Relaxed structures from a DFT study of Sm in place of Hf at the 180° domain wall on (010) in polar orthorhombic (Pca21) Hf0.5Zr0.5O2

They can include metastable forms and reference structures, such as a clean host or a free molecule. Learned potentials proposed many of the starting structures, and made any amorphous part.

The defect with the wall at one place (Hf27O112SmZr28, charge -1), relaxed in r2SCAN+rVV10:
168
Lattice="5.0629 5.2509 0 -5.0629 5.2509 0 0.001 0.0001 35.2089" pbc="T T T"
O -1.291 1.374 0.251
O -3.839 6.498 0.254
O 1.224 6.498 0.253
O -1.291 6.626 0.251
Hf 0.008 2.801 1.163
Zr -2.525 5.072 1.168
Zr 2.537 5.072 1.168
Hf 0.008 8.052 1.163
O 1.891 3.267 2.125
O 1.891 8.518 2.125
O -0.631 4.556 2.153
O -0.631 9.807 2.153
O -0.612 1.932 2.899
O -3.156 5.894 2.923
O 1.907 5.894 2.923
O -0.612 7.183 2.899
Hf 0.037 0.17 3.865
Hf 0.038 5.421 3.865
Zr -2.494 7.701 3.857
Zr 2.569 7.701 3.857
O -1.221 3.858 4.821
O -3.768 4.008 4.818
O 1.295 4.008 4.818
O -1.221 9.109 4.821
O 1.298 1.383 5.244
O -1.219 6.484 5.241
O 3.844 6.484 5.241
O 1.298 6.634 5.243
Hf 0.04 2.796 6.188
Zr -2.491 5.076 6.195
Zr 2.571 5.076 6.195
Hf 0.04 8.047 6.188
O -3.15 3.269 7.138
O 1.913 3.269 7.138
O -0.605 4.557 7.163
O -0.605 9.808 7.163
O -0.616 1.932 7.91
O -3.157 5.892 7.938
O 1.906 5.892 7.937
O -0.616 7.183 7.91
Hf 0.025 0.176 8.89
Hf 0.025 5.427 8.89
Zr -2.509 7.698 8.885
Zr 2.554 7.698 8.885
O 1.245 3.876 9.809
O -1.271 3.999 9.812
O 3.792 3.999 9.811
O 1.245 9.126 9.808
O 1.276 1.371 10.258
O -1.24 6.504 10.261
O 3.823 6.504 10.261
O 1.276 6.621 10.258
Hf -0.016 2.802 11.197
Zr -2.546 5.072 11.204
Zr 2.517 5.072 11.204
Hf -0.016 8.053 11.197
O -1.896 3.266 12.134
O -1.896 8.517 12.133
O 0.627 4.559 12.162
O 0.625 9.811 12.161
O 0.621 1.929 12.906
O -1.896 5.899 12.93
O 3.168 5.899 12.93
O 0.623 7.179 12.905
Hf -0.026 0.169 13.898
Hf -0.026 5.421 13.899
Zr -2.557 7.705 13.893
Zr 2.506 7.703 13.893
O 1.227 3.855 14.839
O -1.289 4.015 14.833
O 3.773 4.014 14.831
O 1.228 9.104 14.831
O -3.821 6.482 15.244
O 1.242 6.477 15.244
O -1.276 6.64 15.248
O -1.275 1.387 15.252
Hf -0.019 2.793 16.226
Zr -2.555 5.081 16.235
Zr 2.514 5.079 16.239
Hf -0.019 8.046 16.226
O -1.867 3.283 17.167
O 0.659 4.538 17.207
O -1.866 8.53 17.169
O 0.64 9.806 17.178
O 0.665 1.91 17.903
O -1.842 5.916 17.927
O 3.213 5.903 17.941
O 0.679 7.152 17.891
Hf 0.008 0.158 18.935
Hf -0.001 5.428 18.925
Zr -2.538 7.709 18.923
Zr 2.545 7.701 18.92
O -1.257 4.011 19.849
O 1.267 9.103 19.772
O 1.257 3.867 19.871
O 3.799 4.002 19.869
O -1.251 1.377 20.298
O -3.79 6.492 20.25
O 1.258 6.507 20.274
O -1.259 6.647 20.269
Hf 0.007 8.056 21.242
Hf -0.002 2.811 21.261
Zr -2.508 5.073 21.255
Zr 2.506 5.082 21.269
O -4.308 4.527 22.057
O -1.829 3.294 22.239
O 0.611 4.616 22.196
O -1.784 8.619 22.283
O 0.754 2.035 22.912
O -1.89 5.923 23.004
O 2.987 5.966 22.987
O 0.575 7.247 23.018
Sm -0.028 0.11 23.933
Hf -0.024 5.427 23.967
Zr -2.543 7.714 23.997
Zr 2.489 7.718 23.989
O 1.203 3.886 24.931
O -1.289 4.029 24.954
O 3.699 3.928 25.071
O 1.272 9.024 25.08
O -1.358 1.442 25.423
O 1.201 6.457 25.361
O -1.276 6.603 25.371
O 1.28 1.327 25.459
Hf -0.031 2.796 26.313
Zr -2.564 5.084 26.338
Zr 2.48 5.086 26.336
Hf -0.051 8.015 26.351
O 0.649 4.536 27.348
O -1.854 3.319 27.356
O -1.871 8.545 27.383
O 0.633 9.795 27.357
O 0.606 1.931 28.08
O -1.883 5.917 28.085
O 3.163 5.91 28.092
O 0.645 7.157 28.063
Hf -0.057 0.169 29.026
Hf -0.049 5.414 29.033
Zr -2.593 7.704 29.034
Zr 2.493 7.709 29.021
O 1.21 3.858 30.024
O -1.301 4.02 30.027
O 3.76 4.021 30.032
O 1.214 9.102 30.018
O -1.323 1.395 30.436
O -3.872 6.473 30.438
O 1.193 6.477 30.431
O -1.319 6.64 30.431
Hf -0.054 2.793 31.367
Zr -2.587 5.079 31.369
Zr 2.477 5.083 31.37
Hf -0.052 8.045 31.361
O -1.919 3.274 32.342
O 3.143 3.273 32.341
O 0.6 4.549 32.367
O 0.602 9.798 32.367
O 0.602 1.933 33.109
O -1.919 5.889 33.136
O 3.145 5.889 33.137
O 0.604 7.184 33.107
Hf -0.037 0.175 34.066
Hf -0.038 5.428 34.066
Zr -2.567 7.697 34.058
Zr 2.495 7.696 34.059
O -1.26 3.879 35.01
O -3.807 3.994 35.013
O 1.256 3.994 35.012
O -1.26 9.13 35.01

The defect with the wall at one place (Hf27O112SmZr28, charge -1), relaxed in r2SCAN+rVV10:
168
Lattice="5.0629 5.2509 0 -5.0629 5.2509 0 0.001 0.0001 35.2089" pbc="T T T"
O -1.214 1.37 0.208
O -3.761 6.504 0.21
O 1.302 6.504 0.21
O -1.214 6.621 0.207
Hf 0.078 2.802 1.147
Hf 0.078 8.053 1.146
Zr -2.455 5.072 1.153
Zr 2.608 5.072 1.153
O -3.105 3.266 2.082
O 1.958 3.266 2.083
O -0.565 4.559 2.112
O -0.563 9.811 2.11
O -0.559 1.929 2.856
O -3.106 5.899 2.879
O 1.958 5.899 2.879
O -0.561 7.179 2.854
Hf 0.088 0.169 3.848
Hf 0.088 5.42 3.848
Zr -2.444 7.703 3.843
Zr 2.619 7.705 3.842
O -1.165 3.855 4.788
O -3.711 4.014 4.78
O 1.351 4.015 4.783
O -1.166 9.104 4.78
O -1.18 1.23 5.193
O 1.337 1.387 5.201
O -1.18 6.477 5.194
O 1.337 6.64 5.197
Hf 0.081 2.793 6.175
Zr -2.452 5.079 6.188
Zr 2.617 5.08 6.184
Hf 0.081 8.045 6.175
O -3.135 3.279 7.118
O 1.929 3.282 7.116
O -0.578 9.806 7.128
O -0.597 4.537 7.156
O -0.617 7.152 7.841
O -0.603 1.91 7.853
O -3.151 5.902 7.89
O 1.904 5.916 7.876
Hf 0.055 0.158 8.885
Hf 0.063 5.428 8.874
Zr -2.483 7.701 8.869
Zr 2.6 7.708 8.873
O -1.205 9.103 9.721
O -1.195 3.866 9.82
O -3.737 4.002 9.818
O 1.32 4.01 9.798
O 1.313 1.376 10.247
O -1.196 6.506 10.224
O 3.852 6.491 10.199
O 1.321 6.646 10.219
Hf 0.065 2.81 11.211
Zr -2.443 5.082 11.218
Zr 2.57 5.072 11.204
Hf 0.055 8.056 11.192
O -0.692 9.778 12.006
O -0.548 4.616 12.146
O 1.892 3.293 12.188
O -3.216 3.367 12.232
O -0.691 2.035 12.863
O -2.924 5.965 12.936
O 1.953 5.921 12.953
O -0.513 7.246 12.968
Sm 0.091 0.108 13.883
Hf 0.087 5.425 13.917
Zr -2.426 7.716 13.938
Zr 2.606 7.712 13.946
O -1.14 3.885 14.88
O 1.351 4.027 14.903
O -3.636 3.926 15.021
O -1.21 9.022 15.029
O -1.138 6.456 15.311
O 1.338 6.602 15.32
O -1.218 1.326 15.409
O -3.642 6.692 15.373
Hf 0.093 2.795 16.263
Zr -2.417 5.085 16.286
Zr 2.626 5.082 16.287
Hf 0.113 8.013 16.3
O -3.13 3.293 17.333
O 1.915 3.318 17.306
O -0.587 4.534 17.298
O -0.571 9.792 17.307
O -0.543 1.929 18.03
O -3.101 5.909 18.041
O 1.945 5.915 18.035
O -0.584 7.155 18.012
Hf 0.119 0.167 18.976
Hf 0.111 5.412 18.983
Zr -2.431 7.708 18.97
Zr 2.655 7.702 18.984
O -1.148 3.856 19.974
O -3.697 4.019 19.982
O 1.364 4.018 19.977
O -1.152 9.1 19.968
O -1.128 1.22 20.388
O -1.131 6.475 20.381
O -3.677 6.644 20.385
O 1.382 6.638 20.381
Hf 0.117 2.791 21.316
Zr -2.415 5.082 21.32
Zr 2.649 5.077 21.319
Hf 0.115 8.043 21.311
O -3.08 3.271 22.291
O 1.981 3.272 22.292
O -0.538 4.548 22.317
O -0.539 9.797 22.316
O -0.54 1.932 23.059
O -3.083 5.888 23.087
O 1.982 5.888 23.086
O -0.541 7.182 23.056
Hf 0.1 0.174 24.016
Hf 0.1 5.426 24.015
Zr -2.433 7.695 24.009
Zr 2.63 7.695 24.008
O 1.322 3.877 24.959
O -1.193 3.993 24.962
O 1.322 9.128 24.959
O -1.193 9.243 24.962
O -1.162 1.246 25.412
O -1.162 6.497 25.412
O -3.71 6.624 25.41
O 1.353 6.624 25.409
Hf 0.054 2.8 26.322
Zr -2.475 5.071 26.326
Zr 2.587 5.071 26.326
Hf 0.054 8.051 26.322
O -1.829 3.265 27.283
O -4.37 4.555 27.311
O 0.692 4.555 27.311
O -1.829 8.516 27.283
O 0.673 1.931 28.057
O -1.845 5.893 28.081
O 3.218 5.893 28.082
O 0.674 7.182 28.057
Hf 0.025 0.169 29.023
Hf 0.025 5.42 29.023
Zr -2.507 7.7 29.016
Zr 2.556 7.7 29.016
O 1.283 3.858 29.979
O -1.233 4.007 29.977
O 3.83 4.007 29.977
O 1.283 9.109 29.979
O -1.235 1.382 30.402
O -3.782 6.483 30.399
O 1.281 6.483 30.399
O -1.235 6.633 30.402
Hf 0.022 2.796 31.347
Hf 0.022 8.046 31.347
Zr -2.509 5.075 31.353
Zr 2.554 5.075 31.354
O -1.851 3.268 32.297
O 0.667 4.557 32.321
O -1.851 8.519 32.296
O 0.667 9.808 32.321
O 0.679 1.932 33.068
O -1.843 5.892 33.096
O 3.22 5.892 33.096
O 0.679 7.183 33.068
Hf 0.038 0.176 34.048
Hf 0.038 5.427 34.048
Zr -2.492 7.698 34.043
Zr 2.571 7.698 34.043
O -1.182 3.875 34.967
O -3.73 3.999 34.969
O 1.333 3.999 34.97
O -1.182 9.126 34.967

The defect with the wall at one place (Hf27O112SmZr28, charge -1), relaxed in r2SCAN+rVV10:
168
Lattice="5.0629 5.2509 0 -5.0629 5.2509 0 0.001 0.0001 35.2089" pbc="T T T"
O -1.276 1.371 0.232
O -3.824 6.499 0.234
O 1.239 6.499 0.234
O -1.276 6.622 0.232
Hf 0.021 2.801 1.157
Zr -2.512 5.07 1.162
Zr 2.551 5.07 1.162
Hf 0.021 8.051 1.157
O 1.906 3.263 2.105
O -0.616 4.557 2.133
O 1.906 8.514 2.105
O -0.616 9.808 2.133
O -0.603 1.929 2.88
O -3.147 5.895 2.904
O 1.916 5.895 2.904
O -0.603 7.179 2.88
Hf 0.047 0.169 3.858
Hf 0.047 5.419 3.858
Zr -2.484 7.701 3.852
Zr 2.579 7.701 3.852
O -1.207 3.857 4.801
O -3.754 4.008 4.798
O 1.309 4.008 4.799
O -1.207 9.108 4.801
O 1.304 1.381 5.224
O -1.212 6.484 5.221
O 3.851 6.484 5.222
O 1.304 6.632 5.224
Hf 0.051 2.796 6.182
Zr -2.481 5.074 6.189
Zr 2.582 5.074 6.189
Hf 0.052 8.047 6.182
O -3.137 3.265 7.117
O 1.924 3.267 7.119
O -0.593 4.559 7.143
O -0.593 9.811 7.143
O -0.61 1.93 7.891
O -3.152 5.893 7.918
O 1.911 5.893 7.917
O -0.611 7.181 7.89
Hf 0.031 0.175 8.883
Hf 0.031 5.427 8.883
Zr -2.502 7.699 8.879
Zr 2.562 7.697 8.879
O 1.25 3.876 9.792
O -1.266 4.001 9.791
O 3.796 4.001 9.789
O 1.251 9.123 9.784
O 1.281 1.37 10.238
O -1.235 6.505 10.242
O 3.828 6.505 10.245
O 1.281 6.618 10.238
Hf -0.009 2.802 11.19
Zr -2.542 5.072 11.197
Zr 2.526 5.07 11.201
Hf -0.009 8.055 11.189
O -1.893 3.262 12.108
O 0.635 4.557 12.149
O -1.892 8.51 12.11
O 0.618 9.825 12.123
O 0.627 1.929 12.892
O -1.877 5.899 12.912
O 3.178 5.885 12.926
O 0.641 7.17 12.879
Hf 0 0.161 13.9
Hf -0.008 5.431 13.889
Zr -2.545 7.704 13.888
Zr 2.538 7.697 13.884
O 1.266 9.11 14.729
O 1.254 3.872 14.828
O -1.26 4.001 14.807
O 3.797 3.993 14.825
O -3.792 6.496 15.218
O 1.255 6.51 15.242
O -1.262 6.641 15.237
O -1.254 1.371 15.265
Hf -0.005 2.809 16.221
Zr -2.511 5.069 16.216
Zr 2.503 5.079 16.23
Hf 0.005 8.055 16.202
O -4.316 4.528 17.015
O -1.836 3.291 17.198
O 0.604 4.616 17.154
O -1.792 8.615 17.24
O 0.747 2.037 17.876
O -1.898 5.918 17.967
O 2.98 5.961 17.951
O 0.568 7.248 17.981
Sm -0.03 0.108 18.894
Hf -0.027 5.425 18.928
Zr -2.546 7.711 18.957
Zr 2.486 7.715 18.95
O 1.2 3.885 19.891
O -1.29 4.026 19.915
O 3.697 3.925 20.032
O 1.271 9.022 20.041
O 1.198 6.455 20.322
O -1.278 6.602 20.331
O 1.278 1.325 20.42
O -1.36 1.44 20.385
Hf -0.032 2.794 21.274
Zr -2.565 5.083 21.299
Zr 2.478 5.085 21.297
Hf -0.052 8.012 21.311
O -1.851 3.319 22.319
O 0.651 4.532 22.311
O -1.868 8.546 22.347
O 0.636 9.791 22.32
O 0.606 1.927 23.039
O -1.882 5.916 23.044
O 0.647 7.154 23.021
O 3.164 5.909 23.051
Hf -0.058 0.166 23.987
Hf -0.051 5.411 23.993
Zr -2.595 7.703 23.994
Zr 2.491 7.708 23.981
O 1.21 3.851 24.991
O -1.302 4.023 24.995
O 3.759 4.024 25
O 1.214 9.095 24.985
O -1.325 1.401 25.392
O -3.874 6.463 25.395
O 1.192 6.467 25.388
O -1.321 6.646 25.388
Hf -0.051 2.786 26.331
Zr -2.584 5.081 26.334
Zr 2.48 5.085 26.335
Hf -0.049 8.038 26.326
O -1.886 3.289 27.328
O -1.887 8.539 27.328
O 0.635 4.527 27.355
O 0.636 9.777 27.355
O 0.626 7.162 28.049
O 0.625 1.911 28.052
O -1.895 5.907 28.076
O 3.17 5.907 28.078
Hf -0.05 0.163 29.029
Hf -0.051 5.415 29.029
Zr -2.582 7.703 29.02
Zr 2.48 7.702 29.021
O 1.212 3.849 30.008
O -1.305 4.013 30.005
O 3.758 4.013 30.005
O 1.211 9.1 30.008
O -1.316 1.387 30.418
O -3.863 6.474 30.416
O 1.2 6.475 30.415
O -1.316 6.639 30.417
Hf -0.051 2.791 31.359
Zr -2.582 5.077 31.364
Zr 2.48 5.076 31.364
Hf -0.051 8.042 31.359
O -1.915 3.271 32.323
O 3.147 3.271 32.323
O 0.603 4.55 32.347
O 0.603 9.801 32.347
O 0.614 1.931 33.09
O -1.908 5.889 33.118
O 3.155 5.889 33.118
O 0.614 7.181 33.09
Hf -0.026 0.174 34.06
Hf -0.026 5.425 34.06
Zr -2.555 7.695 34.054
Zr 2.508 7.695 34.054
O -1.245 3.875 34.99
O -3.792 3.995 34.993
O 1.271 3.995 34.993
O -1.245 9.126 34.991

The defect with the wall at one place (Hf27O112SmZr28, charge -1), relaxed in r2SCAN+rVV10:
168
Lattice="5.0629 5.2509 0 -5.0629 5.2509 0 0.001 0.0001 35.2089" pbc="T T T"
O -1.273 1.371 0.232
O -3.82 6.499 0.234
O 1.243 6.499 0.234
O -1.273 6.622 0.232
Hf 0.025 2.8 1.157
Zr -2.509 5.07 1.162
Zr 2.554 5.07 1.162
Hf 0.025 8.051 1.157
O 1.908 3.265 2.107
O -0.614 4.555 2.135
O 1.908 8.516 2.107
O -0.614 9.806 2.135
O -0.599 1.927 2.878
O -3.143 5.896 2.902
O 1.92 5.896 2.902
O -0.599 7.178 2.878
Hf 0.055 0.167 3.858
Hf 0.055 5.418 3.858
Zr -2.476 7.702 3.851
Zr 2.587 7.702 3.851
O -1.198 3.851 4.808
O -3.745 4.013 4.806
O 1.318 4.013 4.806
O -1.198 9.102 4.809
O 1.312 1.388 5.22
O -1.204 6.476 5.218
O 3.859 6.476 5.218
O 1.312 6.639 5.22
Hf 0.057 2.791 6.186
Zr -2.474 5.077 6.194
Zr 2.588 5.077 6.194
Hf 0.057 8.042 6.187
O -3.157 3.281 7.143
O 1.905 3.282 7.144
O -0.614 4.541 7.168
O -0.616 9.79 7.17
O -0.622 1.908 7.873
O -3.164 5.915 7.898
O 1.9 5.914 7.899
O -0.62 7.159 7.874
Hf 0.057 0.166 8.886
Hf 0.058 5.414 8.887
Zr -2.473 7.705 8.882
Zr 2.589 7.706 8.883
O -1.186 3.849 9.822
O -3.738 4.017 9.816
O 1.329 4.015 9.823
O -1.189 9.101 9.829
O 1.314 1.386 10.235
O -1.2 6.48 10.235
O 3.862 6.48 10.237
O 1.315 6.631 10.237
Hf 0.065 2.794 11.217
Zr -2.465 5.073 11.222
Zr 2.6 5.073 11.224
Hf 0.07 8.047 11.215
O -3.105 3.249 12.112
O 1.931 3.269 12.142
O -0.581 4.557 12.17
O -0.581 9.807 12.174
O -0.598 1.92 12.915
O -3.145 5.898 12.927
O 1.913 5.889 12.944
O -0.605 7.173 12.907
Hf 0.047 0.167 13.933
Hf 0.035 5.431 13.917
Zr -2.496 7.701 13.907
Zr 2.577 7.691 13.898
O 1.275 9.109 14.72
O 1.263 3.885 14.825
O -1.254 3.996 14.812
O 3.804 3.985 14.826
O 1.292 1.384 15.248
O -1.234 6.515 15.266
O 3.833 6.502 15.296
O 1.284 6.63 15.272
Hf -0.005 2.815 16.225
Zr -2.511 5.056 16.224
Zr 2.501 5.075 16.236
Hf -0.001 8.061 16.203
O -4.365 4.567 16.974
O 0.569 4.636 17.138
O -1.876 3.273 17.182
O -1.832 8.594 17.222
O 0.702 2.066 17.912
O -1.938 5.902 17.989
O 2.942 5.939 17.979
O 0.536 7.272 18.001
Sm -0.033 0.11 18.895
Hf -0.036 5.432 18.931
Zr -2.559 7.711 18.963
Zr 2.48 7.708 18.96
O 1.198 3.896 19.894
O -1.292 4.021 19.91
O 3.694 3.921 20.027
O 1.269 9.028 20.04
O 1.194 6.461 20.328
O -1.281 6.599 20.337
O 1.276 1.329 20.427
O -1.361 1.435 20.391
Hf -0.034 2.797 21.275
Zr -2.566 5.083 21.299
Zr 2.477 5.085 21.297
Hf -0.055 8.015 21.312
O -1.856 3.32 22.317
O 0.647 4.535 22.311
O -1.872 8.547 22.345
O 0.631 9.793 22.318
O 0.601 1.931 23.042
O -1.887 5.916 23.047
O 0.642 7.157 23.024
O 3.159 5.909 23.054
Hf -0.06 0.168 23.987
Hf -0.053 5.413 23.994
Zr -2.597 7.704 23.995
Zr 2.49 7.709 23.982
O 1.209 3.853 24.992
O -1.303 4.023 24.995
O 3.758 4.024 25
O 1.213 9.098 24.985
O -1.326 1.402 25.393
O -3.874 6.465 25.396
O 1.192 6.469 25.389
O -1.322 6.647 25.389
Hf -0.051 2.788 26.331
Zr -2.584 5.082 26.334
Zr 2.48 5.086 26.335
Hf -0.049 8.04 26.326
O -1.886 3.29 27.328
O -1.887 8.54 27.328
O 0.634 4.529 27.355
O 0.636 9.778 27.354
O 0.626 7.163 28.049
O 0.625 1.912 28.052
O -1.895 5.908 28.077
O 3.17 5.908 28.078
Hf -0.05 0.164 29.029
Hf -0.051 5.417 29.029
Zr -2.582 7.704 29.02
Zr 2.481 7.703 29.021
O 1.213 3.85 30.008
O -1.304 4.014 30.005
O 3.759 4.014 30.005
O 1.213 9.101 30.008
O -1.315 1.388 30.418
O -3.861 6.475 30.416
O 1.201 6.475 30.415
O -1.315 6.64 30.417
Hf -0.049 2.791 31.359
Zr -2.581 5.077 31.364
Zr 2.482 5.077 31.364
Hf -0.049 8.043 31.359
O -1.913 3.272 32.323
O 3.149 3.272 32.323
O 0.605 4.551 32.347
O 0.605 9.801 32.347
O 0.617 1.931 33.089
O -1.905 5.89 33.117
O 3.158 5.889 33.118
O 0.617 7.182 33.089
Hf -0.023 0.175 34.06
Hf -0.022 5.426 34.06
Zr -2.552 7.695 34.054
Zr 2.511 7.695 34.054
O -1.241 3.875 34.991
O -3.789 3.995 34.993
O 1.274 3.995 34.993
O -1.241 9.126 34.991

The defect with the wall at one place (Hf27O112SmZr28, charge -1), relaxed in r2SCAN+rVV10:
168
Lattice="5.0629 5.2509 0 -5.0629 5.2509 0 0.001 0.0001 35.2089" pbc="T T T"
O -1.22 1.372 0.227
O -3.768 6.501 0.23
O 1.295 6.5 0.23
O -1.22 6.623 0.227
Hf 0.076 2.801 1.152
Zr -2.457 5.072 1.158
Zr 2.606 5.071 1.158
Hf 0.076 8.052 1.152
O -3.107 3.267 2.103
O 1.956 3.267 2.103
O -0.566 4.556 2.131
O -0.566 9.807 2.131
O -0.553 1.929 2.873
O -3.097 5.896 2.898
O 1.966 5.896 2.898
O -0.553 7.18 2.873
Zr -2.433 7.703 3.847
Zr 2.63 7.703 3.847
Hf 0.098 0.169 3.853
Hf 0.099 5.42 3.853
O -1.157 3.853 4.804
O -3.704 4.015 4.802
O 1.359 4.015 4.803
O -1.157 9.103 4.804
O -1.163 1.226 5.213
O -1.163 6.476 5.213
O -3.71 6.642 5.215
O 1.353 6.641 5.215
Hf 0.095 2.792 6.182
Zr -2.437 5.08 6.189
Zr 2.627 5.08 6.19
Hf 0.095 8.042 6.182
O -3.125 3.285 7.14
O 1.938 3.286 7.142
O -0.584 4.538 7.168
O -0.582 9.79 7.166
O -0.589 1.909 7.866
O -3.134 5.915 7.892
O 1.93 5.916 7.891
O -0.59 7.159 7.865
Hf 0.09 0.164 8.881
Hf 0.09 5.416 8.882
Zr -2.442 7.706 8.876
Zr 2.622 7.708 8.876
O -1.158 3.847 9.83
O -3.704 4.022 9.821
O 1.358 4.022 9.824
O -1.159 9.096 9.821
O -1.173 1.226 10.224
O -1.173 6.472 10.225
O -3.719 6.643 10.232
O 1.344 6.645 10.227
Hf 0.091 2.792 11.213
Zr -2.443 5.079 11.225
Zr 2.626 5.08 11.222
Hf 0.09 8.045 11.212
O -3.127 3.279 12.155
O 1.938 3.281 12.153
O -0.589 4.537 12.194
O -0.57 9.806 12.165
O -0.595 1.908 12.889
O -3.144 5.903 12.926
O 1.912 5.917 12.913
O -0.61 7.15 12.876
Hf 0.066 0.158 13.922
Hf 0.073 5.429 13.911
Zr -2.472 7.699 13.905
Zr 2.609 7.709 13.909
O 1.331 4.006 14.826
O -1.195 9.104 14.754
O -1.184 3.869 14.854
O -3.725 3.997 14.851
O -1.198 1.248 15.239
O -1.182 6.511 15.262
O -3.736 6.62 15.287
O 1.334 6.642 15.258
Hf 0.083 2.812 16.245
Zr 2.588 5.067 16.233
Hf 0.07 8.06 16.228
Zr -2.424 5.078 16.253
O -0.653 9.799 17.023
O 1.937 3.276 17.193
O -0.511 4.625 17.162
O -3.185 3.36 17.258
O -0.652 2.051 17.917
O 1.97 5.902 17.994
O -2.872 5.953 17.991
O -0.483 7.267 18.021
Sm -4.936 5.361 18.911
Hf 0.072 5.436 18.953
Zr -2.423 7.729 18.975
Zr 2.607 7.674 18.975
O 1.3 3.905 19.887
O -1.191 4.006 19.906
O -1.243 9.162 20.013
O 1.396 9.024 20.053
O -1.219 1.32 20.432
O -1.153 6.493 20.366
O 1.322 6.557 20.354
O -3.642 6.686 20.423
Hf 0.06 2.802 21.273
Zr -2.463 5.072 21.301
Zr 2.585 5.076 21.301
Hf 0.054 8.016 21.312
O -1.782 3.304 22.307
O 0.719 4.548 22.298
O -4.362 4.558 22.303
O -1.798 8.536 22.327
O 0.673 1.936 23.047
O 0.705 7.171 23.045
O -1.82 5.903 23.066
O 3.218 5.895 23.078
Hf 0.02 0.17 23.987
Hf 0.03 5.415 23.995
Zr -2.513 7.7 23.993
Zr 2.571 7.705 23.988
O 1.29 3.856 24.986
O -1.221 4.017 24.991
O 3.84 4.017 24.994
O 1.294 9.103 24.98
O -1.242 1.397 25.398
O -3.792 6.47 25.395
O 1.275 6.473 25.395
O -1.24 6.642 25.394
Hf 0.029 2.789 26.328
Zr -2.505 5.082 26.331
Zr 2.56 5.083 26.331
Hf 0.03 8.041 26.323
O -1.813 3.289 27.324
O -4.354 4.529 27.35
O -1.814 8.539 27.323
O 0.709 4.53 27.351
O 0.694 7.165 28.05
O 0.694 1.913 28.051
O -1.826 5.907 28.076
O 3.238 5.908 28.077
Hf 0.019 0.165 29.026
Hf 0.018 5.417 29.026
Zr -2.513 7.704 29.017
Zr 2.549 7.704 29.017
O 1.279 3.851 30.004
O -1.237 4.014 30.001
O 3.826 4.014 30.001
O 1.279 9.102 30.004
O -1.248 1.388 30.414
O -3.795 6.476 30.413
O 1.267 6.477 30.413
O -1.248 6.639 30.415
Hf 0.015 2.793 31.354
Zr -2.517 5.077 31.36
Zr 2.546 5.077 31.36
Hf 0.015 8.044 31.355
O -1.853 3.271 32.319
O 0.666 4.552 32.343
O -1.853 8.522 32.319
O 0.666 9.803 32.343
O 0.674 1.931 33.086
O -1.848 5.89 33.114
O 3.215 5.89 33.114
O 0.675 7.182 33.086
Zr -2.497 7.696 34.049
Zr 2.566 7.696 34.049
Hf 0.033 0.175 34.055
Hf 0.033 5.426 34.055
O -1.188 3.876 34.987
O -3.736 3.996 34.99
O 1.327 3.996 34.99
O -1.188 9.127 34.987
